Relaxed point defects in ScInNa2S4 (R-3m)

Each is one defect in a periodic cell, named by the atoms that it adds and removes. Nearby atoms may have rearranged, and its site needn't be the most stable one. Unless it was free, the lattice is the bulk crystal's, which may come from another functional.

One S vacancy (In7Na14S27Sc7, charge +2), loosely relaxed in r2SCAN:
55
Lattice="-9.4769 3.2829 0 -1.8954 9.8487 0 0 -4.3772 -13.1998" pbc="T T T"
Sc -1.896 5.472 -13.195
S -3.806 -2.182 -11.793
S -9.475 1.091 -11.766
S -5.661 1.104 -11.789
S -1.895 1.073 -11.794
S -7.578 4.377 -11.781
S -3.782 4.38 -11.767
S -9.481 7.66 -11.772
Na -7.479 0.05 -10.071
Na -1.887 3.169 -10.073
Na -3.879 6.622 -10.069
Na -3.786 -0.006 -9.994
Na -9.466 3.286 -10.007
Na -5.688 3.292 -10.005
Na -7.586 6.561 -10.006
S -1.824 -1.135 -8.086
S -7.635 2.153 -8.069
S -3.77 2.248 -8.092
S -5.609 5.449 -8.065
S -9.476 5.547 -8.061
S -7.648 8.725 -8.078
In -5.7 1.061 -6.636
In -1.92 1.126 -6.638
In -7.577 4.371 -6.622
In -5.639 7.666 -6.638
In -9.477 1.318 -6.43
In -3.991 4.259 -6.431
In -9.294 7.548 -6.44
S -3.795 -0.008 -5.186
S -1.916 3.368 -5.232
S -3.725 6.529 -5.223
S -9.55 9.791 -5.238
S -5.776 3.197 -5.075
S -9.507 3.405 -5.081
S -7.48 6.521 -5.088
Na -7.623 2.19 -3.175
Na -3.788 2.153 -3.21
Na -9.479 5.499 -3.173
Na -5.677 5.452 -3.174
Na -1.899 5.47 -3.198
Na -7.568 8.764 -3.209
Na -3.806 8.754 -3.213
S -1.9 1.085 -1.425
S -7.589 4.376 -1.415
S -3.794 4.368 -1.439
S -9.472 7.656 -1.427
S -5.683 7.664 -1.429
S -1.896 7.66 -1.425
S -7.592 10.941 -1.427
Sc -5.689 3.286 -0.012
Sc -1.901 3.275 -0.017
Sc -7.573 6.566 -0.004
Sc -3.786 6.565 -0.019
Sc -9.474 9.842 -0.005
Sc -5.691 9.847 -0.005

One S vacancy (In7Na14S27Sc7, charge -2), relaxed in r2SCAN:
55
Lattice="-9.4769 3.2829 0 -1.8954 9.8487 0 0 -4.3772 -13.1998" pbc="T T T"
Sc -5.678 -1.086 -13.197
Sc -7.578 2.197 -13.194
Sc -9.47 5.467 -13.195
Sc -5.688 5.471 -13.188
Sc -1.897 5.472 -13.189
S -3.8 -2.175 -11.772
S -5.68 1.114 -11.778
S -1.897 1.089 -11.786
S -7.585 4.383 -11.761
S -9.482 1.085 -11.743
S -3.78 4.387 -11.739
S -9.485 7.674 -11.745
Na -7.481 0.035 -9.951
Na -1.875 3.19 -9.965
Na -3.871 6.606 -9.956
Na -3.738 0.018 -9.942
Na -9.466 3.248 -9.93
Na -5.67 3.281 -9.915
Na -7.59 6.582 -9.915
S -9.479 5.4 -8.167
S -7.486 8.828 -8.168
S -1.89 -1.155 -8.093
S -7.563 2.155 -8.11
S -3.714 2.219 -8.067
S -5.688 5.488 -8.115
In -1.887 7.34 -6.68
In -9.667 7.82 -6.749
In -5.692 1.088 -6.593
In -1.851 1.08 -6.604
In -7.62 4.378 -6.625
In -5.698 7.65 -6.606
In -3.761 4.435 -6.517
S -9.485 3.222 -5.193
S -5.7 3.305 -5.153
S -7.635 6.578 -5.201
S -3.786 -0.004 -5.145
S -1.934 3.224 -5.043
S -3.868 6.594 -4.967
S -9.406 9.954 -4.973
Na -7.593 2.238 -3.252
Na -3.83 2.174 -3.272
Na -9.47 5.453 -3.305
Na -5.741 5.478 -3.269
Na -1.88 5.475 -3.273
Na -7.581 8.731 -3.279
Na -3.778 8.78 -3.262
S -1.888 1.083 -1.416
S -7.582 4.374 -1.416
S -3.792 4.368 -1.434
S -9.468 7.65 -1.421
S -5.684 7.669 -1.421
S -1.882 7.664 -1.412
S -7.577 10.939 -1.406
Sc -1.899 3.277 -0.008
Sc -3.788 6.566 -0.014

One S vacancy (In7Na14S27Sc7, charge +1, atomic moments summing to 0.5 μB), loosely relaxed in r2SCAN:
55
Lattice="-9.4769 3.2829 0 -1.8954 9.8487 0 0 -4.3772 -13.1998" pbc="T T T"
Sc -9.476 -1.092 -13.197
S -3.802 -2.182 -11.79
S -9.476 1.09 -11.763
S -5.674 1.099 -11.79
S -1.892 1.081 -11.791
S -7.581 4.378 -11.781
S -3.778 4.389 -11.765
S -9.482 7.669 -11.767
Na -3.799 0.01 -9.97
Na -7.505 0.055 -10.004
Na -1.889 3.196 -10.018
Na -9.469 3.291 -9.96
Na -5.676 3.295 -9.973
Na -7.585 6.564 -9.97
Na -3.863 6.621 -10.004
S -1.911 -1.096 -8.118
S -7.574 2.201 -8.104
S -3.751 2.246 -8.073
S -5.639 5.482 -8.074
S -9.491 5.571 -8.066
S -7.653 8.74 -8.084
In -5.698 1.074 -6.623
In -1.896 1.097 -6.628
In -7.589 4.365 -6.624
In -1.908 7.633 -6.615
In -5.658 7.669 -6.615
In -3.883 4.354 -6.492
In -9.349 7.611 -6.455
S -3.791 0.003 -5.163
S -9.494 3.258 -5.176
S -1.893 3.327 -5.172
S -5.724 3.236 -5.12
S -7.522 6.516 -5.096
S -3.807 6.548 -5.112
S -9.488 9.811 -5.136
Na -7.607 2.191 -3.232
Na -3.792 2.173 -3.243
Na -5.681 5.445 -3.206
Na -9.475 5.451 -3.24
Na -1.909 5.477 -3.227
Na -7.56 8.756 -3.233
Na -3.802 8.757 -3.245
S -1.899 1.088 -1.421
S -7.588 4.375 -1.414
S -3.793 4.372 -1.421
S -9.475 7.655 -1.426
S -5.684 7.661 -1.417
S -1.898 7.662 -1.419
S -7.589 10.94 -1.423
Sc -5.69 3.281 -0.009
Sc -1.895 3.277 -0.011
Sc -7.582 6.567 -0.002
Sc -3.787 6.568 -0.006
Sc -9.476 9.846 -0.002
Sc -5.691 9.849 -0.002

One Sc vacancy (In7Na14S28Sc6, charge -3), relaxed in r2SCAN:
55
Lattice="-9.4769 3.2829 0 -1.8954 9.8487 0 0 -4.3772 -13.1998" pbc="T T T"
Sc -7.634 2.111 -13.194
Sc -5.601 5.464 -13.195
Sc -9.517 5.554 -13.187
S -3.763 -2.179 -11.772
S -5.695 1.064 -11.763
S -1.918 1.119 -11.767
S -7.58 4.377 -11.816
S -9.476 1.257 -11.705
S -3.927 4.306 -11.71
S -9.353 7.584 -11.708
Na -7.649 -0.044 -10.122
Na -1.909 3.364 -10.118
Na -3.725 6.536 -10.127
Na -3.79 0 -10.038
Na -5.754 3.247 -10.032
Na -9.485 3.365 -10.029
Na -7.519 6.535 -10.034
S -1.893 -1.089 -8.067
S -7.58 2.194 -8.066
S -3.781 2.189 -8.068
S -9.474 5.48 -8.064
S -5.687 5.476 -8.067
S -1.894 5.48 -8.078
S -7.578 8.759 -8.075
In -0.002 -2.188 -6.603
In -5.686 1.091 -6.601
In -1.896 1.088 -6.598
In -7.585 4.379 -6.594
In -3.791 4.378 -6.61
In -9.479 7.668 -6.607
In -5.688 7.664 -6.603
S -3.795 -0.004 -5.128
S -9.481 3.275 -5.126
S -5.689 3.28 -5.138
S -1.902 3.278 -5.142
S -7.594 6.569 -5.138
S -3.794 6.562 -5.136
S -9.483 9.846 -5.138
Na -3.855 2.221 -3.171
Na -1.889 5.389 -3.173
Na -5.623 5.511 -3.173
Na -7.583 8.756 -3.166
Na -7.651 2.219 -3.076
Na -9.467 5.391 -3.085
Na -3.723 8.798 -3.079
S -2.023 1.171 -1.495
S -7.447 4.452 -1.494
S -1.897 7.497 -1.498
S -3.797 4.378 -1.387
S -9.454 7.636 -1.438
S -5.68 7.69 -1.441
S -7.61 10.935 -1.434
Sc -1.855 3.202 -0.018
Sc -5.776 3.29 -0.009
Sc -3.741 6.645 -0.008

One Sc vacancy (In7Na14S28Sc6, charge -2, atomic moments summing to 0.6 μB), relaxed in r2SCAN:
55
Lattice="-9.4769 3.2829 0 -1.8954 9.8487 0 0 -4.3772 -13.1998" pbc="T T T"
Sc -3.756 2.266 -13.183
Sc -5.615 5.459 -13.176
S -3.772 -2.18 -11.765
S -5.69 1.07 -11.777
S -1.904 1.109 -11.764
S -7.589 4.392 -11.807
S -9.465 1.248 -11.714
S -3.9 4.315 -11.722
S -9.344 7.583 -11.724
Na -7.621 -0.036 -10.073
Na -1.889 3.351 -10.074
Na -3.724 6.537 -10.076
Na -3.787 0.002 -9.995
Na -9.473 3.35 -9.977
Na -5.724 3.253 -9.997
Na -7.523 6.547 -9.979
S -1.89 -1.093 -8.071
S -7.579 2.195 -8.072
S -3.78 2.188 -8.071
S -9.47 5.483 -8.067
S -5.683 5.471 -8.071
S -1.888 5.479 -8.082
S -7.578 8.76 -8.076
In -9.475 1.093 -6.602
In -5.689 1.095 -6.601
In -1.894 1.089 -6.602
In -7.585 4.378 -6.595
In -3.788 4.378 -6.609
In -9.48 7.669 -6.601
In -5.689 7.658 -6.602
S -3.795 -0.005 -5.13
S -9.487 3.276 -5.125
S -5.69 3.284 -5.134
S -1.903 3.275 -5.136
S -7.597 6.568 -5.131
S -3.795 6.563 -5.133
S -9.482 9.848 -5.129
Na -3.853 2.208 -3.227
Na -1.902 5.407 -3.226
Na -5.649 5.503 -3.208
Na -7.584 8.754 -3.206
Na -7.654 2.222 -3.13
Na -9.487 5.402 -3.13
Na -3.755 8.794 -3.132
S -2.032 1.174 -1.48
S -7.474 4.441 -1.483
S -1.911 7.509 -1.49
S -3.785 4.363 -1.397
S -9.471 7.646 -1.44
S -5.684 7.684 -1.426
S -7.604 10.937 -1.439
Sc -1.859 3.221 -0.001
Sc -5.761 3.297 -0.028
Sc -7.619 6.488 -0.021
Sc -9.517 9.912 -0.003

One In vacancy (In6Na14S28Sc7, charge -3), relaxed in r2SCAN:
55
Lattice="-9.4769 3.2829 0 -1.8954 9.8487 0 0 -4.3772 -13.1998" pbc="T T T"
Sc -9.473 5.469 -13.195
S -3.785 -2.189 -11.796
S -9.472 1.093 -11.79
S -5.68 1.087 -11.786
S -1.892 1.09 -11.785
S -7.576 4.376 -11.791
S -3.785 4.375 -11.794
S -9.473 7.662 -11.791
Na -7.571 -0.003 -9.845
Na -3.717 0.039 -9.751
Na -1.877 3.206 -9.758
Na -9.537 3.316 -9.753
Na -5.733 3.322 -9.843
Na -3.801 6.488 -9.846
Na -7.513 6.598 -9.835
S -1.889 -1.248 -8.166
S -3.897 2.26 -8.159
S -9.35 5.543 -8.155
S -7.586 2.181 -8.103
S -1.877 5.462 -8.101
S -7.575 8.774 -8.097
S -5.68 5.463 -8.001
In -0.049 -2.106 -6.609
In -5.573 1.093 -6.605
In -3.733 4.282 -6.597
In -7.685 4.366 -6.599
In -9.527 7.567 -6.602
In -5.632 7.744 -6.606
S -9.474 9.844 -5.2
S -9.366 3.205 -5.054
S -5.673 3.278 -5.103
S -7.586 6.534 -5.11
S -3.807 6.567 -5.108
S -3.904 -0.081 -5.05
S -1.891 3.42 -5.042
Na -3.718 2.141 -3.454
Na -9.541 5.419 -3.451
Na -7.54 2.147 -3.366
Na -5.688 5.462 -3.361
Na -1.887 5.532 -3.365
Na -7.634 8.712 -3.369
Na -3.793 8.823 -3.447
S -1.895 1.092 -1.418
S -7.581 4.374 -1.418
S -3.793 4.374 -1.414
S -9.475 7.656 -1.413
S -5.681 7.652 -1.419
S -1.895 7.654 -1.414
S -7.582 10.936 -1.418
Sc -9.471 3.281 -0.006
Sc -5.684 3.28 -0.006
Sc -1.893 3.282 -0.004
Sc -7.577 6.56 -0.003
Sc -3.791 6.562 0
Sc -5.685 9.843 -0.009

One In vacancy (In6Na14S28Sc7, charge -2, atomic moments summing to 0.7 μB), relaxed in r2SCAN:
55
Lattice="-9.4769 3.2829 0 -1.8954 9.8487 0 0 -4.3772 -13.1998" pbc="T T T"
Sc -9.472 5.469 -13.197
S -3.784 -2.191 -11.79
S -9.474 1.095 -11.783
S -5.677 1.085 -11.784
S -1.892 1.092 -11.785
S -7.576 4.373 -11.79
S -3.784 4.373 -11.788
S -9.473 7.66 -11.786
Na -7.572 0 -9.886
Na -5.723 3.298 -9.895
Na -3.797 6.511 -9.887
Na -7.529 6.584 -9.872
Na -3.738 0.033 -9.813
Na -1.887 3.224 -9.811
Na -9.532 3.319 -9.799
S -9.366 5.544 -8.16
S -1.902 -1.222 -8.147
S -7.574 2.184 -8.097
S -3.882 2.25 -8.126
S -1.879 5.476 -8.098
S -7.577 8.773 -8.083
S -5.66 5.442 -8.021
In -0.05 -2.127 -6.625
In -5.587 1.082 -6.578
In -3.732 4.305 -6.583
In -7.672 4.379 -6.625
In -9.514 7.576 -6.619
In -5.644 7.736 -6.59
S -9.497 9.864 -5.186
S -9.381 3.214 -5.084
S -5.683 3.278 -5.11
S -1.88 3.4 -5.061
S -7.581 6.538 -5.125
S -3.801 6.551 -5.111
S -3.892 -0.08 -5.04
Na -3.721 2.146 -3.403
Na -9.519 5.433 -3.397
Na -3.79 8.799 -3.394
Na -7.546 2.164 -3.318
Na -5.686 5.458 -3.321
Na -1.889 5.514 -3.321
Na -7.632 8.726 -3.33
S -1.891 1.089 -1.42
S -7.584 4.373 -1.423
S -3.79 4.371 -1.42
S -5.683 7.65 -1.423
S -9.477 7.654 -1.418
S -1.894 7.656 -1.419
S -7.58 10.935 -1.419
Sc -9.471 3.281 -0.002
Sc -5.683 3.277 -0.007
Sc -1.893 3.28 -0.004
Sc -7.579 6.558 -0.002
Sc -3.79 6.561 -0.003
Sc -5.683 9.841 -0.009

One interstitial S atom (In7Na14S29Sc7, charge -2), loosely relaxed in r2SCAN:
57
Lattice="-9.4769 3.2829 0 -1.8954 9.8487 0 0 -4.3772 -13.1998" pbc="T T T"
Sc -1.897 -1.096 -12.878
S -4.082 -2.363 -11.958
S -9.199 0.922 -11.966
S -1.898 1.432 -11.967
S -5.664 1.112 -11.868
S -7.585 4.347 -11.87
S -3.816 4.394 -11.879
S -9.481 7.663 -11.857
S -1.898 -1.082 -10.469
Na -7.572 -0.01 -9.994
Na -5.685 3.288 -10.044
Na -1.887 3.312 -9.998
Na -7.602 6.573 -9.989
Na -4.031 0.164 -9.936
Na -9.231 3.423 -9.918
Na -3.809 6.291 -9.931
S -7.57 2.182 -8.034
S -3.772 2.206 -8.041
S -9.476 5.481 -8.046
S -5.702 5.477 -8.031
S -1.892 5.483 -8.042
S -7.577 8.761 -8.033
S -1.893 -1.099 -7.633
In -5.678 1.102 -6.577
In -7.585 4.375 -6.575
In -3.793 4.383 -6.585
In -9.48 7.657 -6.61
In -1.892 1.105 -6.463
In -5.69 7.657 -6.44
In -1.894 7.661 -6.447
S -5.681 3.285 -5.126
S -1.892 3.285 -5.103
S -7.601 6.572 -5.099
S -9.492 9.825 -5.111
S -3.872 0.054 -5.001
S -9.406 3.343 -5.004
S -3.792 6.461 -4.993
Na -7.56 2.187 -3.296
Na -3.803 8.797 -3.261
Na -3.773 2.223 -3.205
Na -5.659 5.427 -3.227
Na -1.891 5.416 -3.19
Na -9.509 5.497 -3.195
Na -7.636 8.728 -3.231
S -7.557 4.351 -1.589
S -5.693 7.655 -1.56
S -1.887 7.692 -1.604
S -7.618 10.933 -1.592
S -1.909 1.123 -1.436
S -3.763 4.356 -1.414
S -9.496 7.638 -1.433
Sc -9.453 3.284 -0.132
Sc -5.701 3.254 -0.117
Sc -7.567 6.53 -0.113
Sc -3.776 6.599 -0.128
Sc -5.725 9.849 -0.125
Sc -9.496 9.874 -0.116

One interstitial Na atom (In7Na15S28Sc7, charge +1), relaxed in r2SCAN:
57
Lattice="-9.4769 3.2829 0 -1.8954 9.8487 0 0 -4.3772 -13.1998" pbc="T T T"
S -3.793 -2.187 -11.869
S -9.464 1.099 -11.813
S -5.695 1.107 -11.813
S -1.873 1.106 -11.808
S -7.582 4.359 -11.816
S -3.796 4.354 -11.808
S -9.497 7.677 -11.805
Na -3.784 0.444 -10.025
Na -7.955 6.35 -10.031
Na -3.404 6.339 -10.024
Na -7.523 0.015 -9.944
Na -9.494 3.23 -9.947
Na -5.721 3.329 -9.943
Na -1.892 3.281 -9.929
Na -5.675 7.663 -9.356
S -7.572 2.196 -8.077
S -1.876 -1.083 -8.019
S -3.787 2.228 -8.025
S -9.495 5.459 -8.025
S -5.678 5.467 -8.019
S -1.859 5.463 -8.022
S -7.586 8.762 -8.023
In -9.441 1.098 -6.569
In -5.702 1.122 -6.571
In -7.596 4.353 -6.569
In -1.906 1.108 -6.549
In -3.775 4.382 -6.546
In -9.481 7.648 -6.544
In -5.691 7.662 -6.378
S -3.805 0.031 -5.078
S -9.492 3.278 -5.109
S -5.692 3.293 -5.109
S -1.902 3.281 -5.088
S -7.611 6.543 -5.076
S -3.765 6.558 -5.081
S -9.471 9.841 -5.105
Na -7.595 2.194 -3.273
Na -9.501 5.462 -3.251
Na -5.686 5.457 -3.252
Na -1.888 5.469 -3.253
Na -3.792 8.763 -3.253
Na -3.8 2.203 -3.241
Na -7.598 8.761 -3.248
S -7.592 4.374 -1.455
S -9.478 7.662 -1.45
S -5.69 7.657 -1.457
S -1.897 7.659 -1.455
S -1.9 1.09 -1.442
S -3.795 4.383 -1.443
S -7.592 10.946 -1.447
Sc -3.789 6.565 -0.05
Sc -0.007 -0.004 -0.049
Sc -5.706 3.294 -0.047
Sc -1.883 3.292 -0.046
Sc -7.583 6.562 -0.043
Sc -5.692 9.832 -0.048
Sc -9.476 9.854 -0.047

One interstitial Sc atom (In7Na14S28Sc8, charge +3), loosely relaxed in r2SCAN:
57
Lattice="-9.4769 3.2829 0 -1.8954 9.8487 0 0 -4.3772 -13.1998" pbc="T T T"
S -9.45 1.099 -11.831
S -5.707 1.119 -11.838
S -1.848 1.122 -11.821
S -7.589 4.341 -11.841
S -3.792 4.322 -11.823
S -9.521 7.685 -11.818
S -3.792 -2.19 -11.68
Na -3.784 0.63 -10.096
Na -3.277 6.249 -10.093
Na -8.096 6.263 -10.107
Na -7.52 0.031 -10.019
Na -9.489 3.21 -10.012
Na -5.743 3.335 -10.017
Na -1.889 3.282 -9.976
Sc -5.693 7.678 -9.221
S -1.953 -1.103 -8.125
S -7.569 2.186 -8.087
S -5.681 5.547 -8.128
S -7.543 8.738 -8.125
S -3.79 2.276 -8.007
S -9.516 5.434 -8.013
S -1.827 5.453 -8.002
In -5.689 1.194 -6.565
In -7.663 4.328 -6.563
In -11.279 10.898 -6.559
In -1.924 1.155 -6.524
In -3.719 4.382 -6.509
In -9.512 7.605 -6.508
In -5.694 7.66 -6.181
S -9.542 3.219 -5.161
S -5.708 3.373 -5.16
S -3.814 0.06 -5.102
S -7.63 6.522 -5.094
S -3.743 6.558 -5.096
S -9.399 9.823 -5.146
S -1.897 3.27 -5.033
Na -7.565 2.182 -3.248
Na -3.808 2.211 -3.188
Na -9.508 5.438 -3.201
Na -5.677 5.438 -3.2
Na -1.885 5.46 -3.206
Na -7.598 8.779 -3.2
Na -3.782 8.788 -3.196
S -7.591 4.363 -1.466
S -9.48 7.658 -1.461
S -5.686 7.656 -1.478
S -1.89 7.659 -1.478
S -1.932 1.111 -1.392
S -3.794 4.344 -1.394
S -7.558 10.961 -1.401
Sc -0.016 -0.01 -0.067
Sc -7.585 6.558 -0.066
Sc -3.776 6.557 -0.073
Sc -9.475 9.863 -0.068
Sc -5.754 3.318 -0.035
Sc -1.835 3.32 -0.027
Sc -5.688 9.771 -0.039

One interstitial Sc atom (In7Na14S28Sc8, charge +2, atomic moments summing to 0.7 μB), loosely relaxed in r2SCAN:
57
Lattice="-9.4769 3.2829 0 -1.8954 9.8487 0 0 -4.3772 -13.1998" pbc="T T T"
Sc -1.86 -1.068 -13.191
S -9.45 1.101 -11.84
S -5.704 1.118 -11.847
S -1.856 1.13 -11.823
S -7.587 4.345 -11.847
S -3.786 4.326 -11.83
S -9.529 7.681 -11.824
S -3.793 -2.186 -11.559
Na -3.786 0.539 -10.094
Na -8.037 6.313 -10.109
Na -3.344 6.291 -10.096
Na -7.575 0.055 -10.026
Na -9.438 3.246 -10.022
Na -5.731 3.271 -10.027
Na -1.893 3.286 -9.95
Sc -5.691 7.671 -8.957
S -1.798 -1.02 -8.224
S -5.687 5.36 -8.231
S -7.695 8.824 -8.227
S -7.573 2.186 -8.086
S -3.771 2.239 -8.022
S -9.498 5.461 -8.026
S -1.861 5.455 -8.018
In -1.911 1.128 -6.551
In -5.688 1.156 -6.593
In -7.626 4.342 -6.589
In -3.757 4.384 -6.55
In -11.309 10.92 -6.584
In -9.49 7.632 -6.541
In -5.69 7.659 -6.097
S -9.52 3.24 -5.156
S -5.705 3.344 -5.157
S -3.808 0.098 -5.059
S -1.901 3.279 -5.078
S -3.709 6.531 -5.058
S -9.417 9.833 -5.145
S -7.658 6.5 -5.048
Na -7.56 2.183 -3.28
Na -3.809 2.233 -3.206
Na -9.536 5.436 -3.219
Na -5.672 5.423 -3.21
Na -1.866 5.449 -3.231
Na -7.61 8.783 -3.215
Na -3.772 8.79 -3.224
S -7.583 4.353 -1.457
S -5.684 7.673 -1.474
S -1.887 7.66 -1.484
S -1.942 1.114 -1.378
S -3.791 4.34 -1.376
S -9.495 7.651 -1.447
S -7.556 10.966 -1.387
Sc -0.015 -0.009 -0.069
Sc -7.582 6.559 -0.075
Sc -3.778 6.564 -0.074
Sc -9.478 9.86 -0.066
Sc -5.733 3.303 -0.002
Sc -5.689 9.798 -0.006

One interstitial In atom (In8Na14S28Sc7, charge +3), relaxed in r2SCAN:
57
Lattice="-9.4769 3.2829 0 -1.8954 9.8487 0 0 -4.3772 -13.1998" pbc="T T T"
S -9.448 1.1 -11.829
S -5.708 1.122 -11.834
S -1.847 1.125 -11.814
S -3.796 4.321 -11.816
S -7.588 4.352 -11.832
S -9.524 7.692 -11.81
S -3.793 -2.186 -11.687
Na -3.788 0.624 -10.089
Na -3.272 6.249 -10.083
Na -8.098 6.275 -10.086
Na -7.52 0.038 -10.009
Na -9.474 3.213 -10.009
Na -5.751 3.332 -10.003
Na -1.891 3.281 -9.964
In -5.679 7.682 -9.259
S -1.888 -1.085 -8.132
S -7.574 2.193 -8.09
S -5.678 5.506 -8.123
S -7.577 8.755 -8.132
S -3.788 2.27 -8.017
S -9.521 5.434 -8.01
S -1.828 5.445 -8.007
In -5.685 1.196 -6.587
In -7.673 4.327 -6.573
In -11.284 10.894 -6.576
In -1.937 1.152 -6.533
In -3.712 4.384 -6.523
In -9.513 7.59 -6.515
In -5.697 7.646 -6.168
S -9.55 3.215 -5.162
S -5.707 3.376 -5.171
S -9.391 9.817 -5.164
S -3.821 0.053 -5.098
S -7.635 6.513 -5.074
S -3.735 6.552 -5.082
S -1.903 3.269 -5.027
Na -7.565 2.182 -3.256
Na -3.813 2.213 -3.19
Na -9.52 5.437 -3.196
Na -5.67 5.43 -3.197
Na -1.882 5.459 -3.203
Na -7.601 8.781 -3.194
Na -3.779 8.788 -3.195
S -7.598 4.368 -1.461
S -9.478 7.666 -1.452
S -5.684 7.653 -1.473
S -1.89 7.661 -1.472
S -1.942 1.113 -1.382
S -3.791 4.337 -1.384
S -7.552 10.971 -1.392
Sc -0.025 -0.01 -0.061
Sc -7.583 6.566 -0.055
Sc -3.773 6.552 -0.067
Sc -9.471 9.875 -0.06
Sc -5.768 3.33 -0.028
Sc -1.821 3.328 -0.021
Sc -5.69 9.757 -0.033

One interstitial In atom (In8Na14S28Sc7, charge +1), relaxed in r2SCAN:
57
Lattice="-9.4769 3.2829 0 -1.8954 9.8487 0 0 -4.3772 -13.1998" pbc="T T T"
S -3.783 -2.227 -12.134
S -9.473 1.088 -11.828
S -5.703 1.086 -11.844
S -1.861 1.082 -11.834
S -7.576 4.347 -11.844
S -3.799 4.339 -11.826
S -9.479 7.674 -11.826
Na -3.791 0.672 -10.07
Na -8.056 6.264 -10.055
Na -7.504 0.007 -9.951
Na -9.508 3.198 -9.952
Na -5.74 3.364 -9.961
Na -3.345 6.279 -10.036
Na -1.869 3.298 -9.94
In -5.715 7.778 -9.404
S -7.565 2.204 -8.05
S -3.782 2.253 -7.971
S -9.511 5.464 -7.986
S -5.683 5.494 -7.997
S -1.86 5.467 -7.98
S -1.838 -1.082 -7.928
S -7.655 8.786 -7.908
In -5.707 1.149 -6.513
In -1.898 1.12 -6.496
In -7.615 4.357 -6.544
In -3.771 4.402 -6.508
In -9.506 7.649 -6.474
In -11.319 10.941 -6.512
In -5.686 7.662 -6.254
S -9.473 3.287 -5.066
S -5.701 3.3 -5.085
S -3.797 0.045 -5.04
S -1.91 3.283 -5.04
S -7.611 6.534 -5.044
S -3.764 6.55 -5.029
S -9.485 9.872 -5.041
Na -7.6 2.196 -3.249
Na -3.801 2.193 -3.214
Na -9.482 5.45 -3.239
Na -5.696 5.44 -3.243
Na -1.871 5.476 -3.229
Na -7.597 8.746 -3.247
Na -3.764 8.749 -3.243
S -1.858 1.051 -1.498
S -7.602 4.369 -1.472
S -3.786 4.403 -1.494
S -5.686 7.619 -1.497
S -1.893 7.649 -1.454
S -9.459 7.652 -1.485
S -7.624 10.91 -1.498
Sc -0.003 -0.016 -0.061
Sc -5.7 3.278 -0.12
Sc -1.873 3.274 -0.119
Sc -7.585 6.55 -0.057
Sc -3.788 6.553 -0.075
Sc -9.473 9.841 -0.066
Sc -5.689 9.806 -0.131

One interstitial In atom (In8Na14S28Sc7, charge +2, atomic moments summing to 0.7 μB), loosely relaxed in r2SCAN:
57
Lattice="-9.4769 3.2829 0 -1.8954 9.8487 0 0 -4.3772 -13.1998" pbc="T T T"
S -3.782 -2.205 -11.901
S -9.455 1.096 -11.83
S -5.7 1.104 -11.838
S -1.85 1.105 -11.825
S -7.584 4.346 -11.842
S -3.796 4.331 -11.824
S -9.498 7.683 -11.821
Na -3.779 0.638 -10.081
Na -8.084 6.261 -10.077
Na -3.305 6.269 -10.068
Na -7.507 0.024 -9.979
Na -9.497 3.199 -9.98
Na -5.75 3.349 -9.984
Na -1.885 3.295 -9.953
In -5.704 7.72 -9.323
S -7.572 2.2 -8.065
S -5.681 5.519 -8.071
S -1.887 -1.099 -8.037
S -3.791 2.26 -7.995
S -9.518 5.45 -7.997
S -1.845 5.458 -7.992
S -7.605 8.758 -8.022
In -5.697 1.163 -6.553
In -7.644 4.349 -6.56
In -1.924 1.13 -6.52
In -3.747 4.398 -6.518
In -9.504 7.624 -6.494
In -11.311 10.919 -6.546
In -5.694 7.654 -6.195
S -3.81 0.054 -5.067
S -9.513 3.253 -5.12
S -5.708 3.335 -5.136
S -7.625 6.523 -5.054
S -3.751 6.551 -5.053
S -9.444 9.85 -5.102
S -1.908 3.274 -5.043
Na -7.585 2.193 -3.253
Na -3.809 2.203 -3.201
Na -9.5 5.438 -3.217
Na -5.679 5.433 -3.214
Na -1.868 5.464 -3.222
Na -7.598 8.769 -3.217
Na -3.775 8.772 -3.22
S -7.593 4.366 -1.462
S -5.682 7.643 -1.481
S -9.467 7.656 -1.466
S -1.89 7.654 -1.465
S -1.899 1.084 -1.437
S -3.784 4.37 -1.436
S -7.586 10.943 -1.441
Sc -0.011 -0.012 -0.064
Sc -5.723 3.302 -0.068
Sc -1.85 3.299 -0.063
Sc -7.579 6.556 -0.06
Sc -3.778 6.555 -0.073
Sc -5.688 9.793 -0.071
Sc -9.472 9.856 -0.067

S in place of one Na atom (In7Na13S29Sc7, charge +1), loosely relaxed in r2SCAN:
56
Lattice="-9.4769 3.2829 0 -1.8954 9.8487 0 0 -4.3772 -13.1998" pbc="T T T"
Sc -5.676 -1.044 -13.189
Sc -7.589 2.232 -13.19
Sc -3.774 2.228 -13.177
Sc -9.488 5.513 -13.178
Sc -5.683 5.51 -13.183
Sc -9.475 -1.037 -13.131
S -3.786 -2.153 -11.766
S -5.69 1.137 -11.759
S -7.57 4.415 -11.759
S -1.892 1.126 -11.747
S -9.484 1.162 -11.745
S -3.807 4.424 -11.733
S -9.446 7.705 -11.736
Na -7.604 0.031 -10.024
Na -3.799 0.017 -10.038
Na -9.474 3.311 -10.008
Na -5.681 3.32 -10.002
Na -1.855 3.312 -10.006
Na -7.567 6.568 -9.992
Na -3.789 6.571 -10
S -3.728 2.184 -8.186
S -1.955 -1.163 -8.087
S -7.532 2.166 -8.094
S -9.42 5.401 -8.091
S -7.727 8.795 -8.054
S -5.633 5.486 -7.962
S -1.897 5.453 -8.033
In -9.46 1.124 -6.796
In -5.527 1.16 -6.768
In -5.885 7.702 -6.732
In -1.866 0.983 -6.645
In -3.757 4.249 -6.6
In -7.573 4.323 -6.557
In -9.541 7.489 -6.593
S -3.849 -0.123 -5.183
S -1.918 3.025 -5.198
S -9.476 3.11 -5.169
S -5.703 3.126 -5.142
S -7.555 6.496 -5.11
S -3.561 6.323 -4.973
S -9.719 9.613 -4.999
S -1.894 5.91 -3.822
Na -7.636 2.161 -3.152
Na -3.766 2.239 -3.168
Na -9.518 5.54 -3.174
Na -5.689 5.455 -3.153
Na -7.582 8.751 -3.163
Na -3.751 8.753 -3.16
S -1.896 1.127 -1.396
S -7.596 4.413 -1.404
S -3.797 4.424 -1.39
S -9.47 7.709 -1.389
S -5.676 7.694 -1.408
S -7.584 10.977 -1.406
S -1.896 7.778 -1.261
Sc -1.895 3.347 -0.013
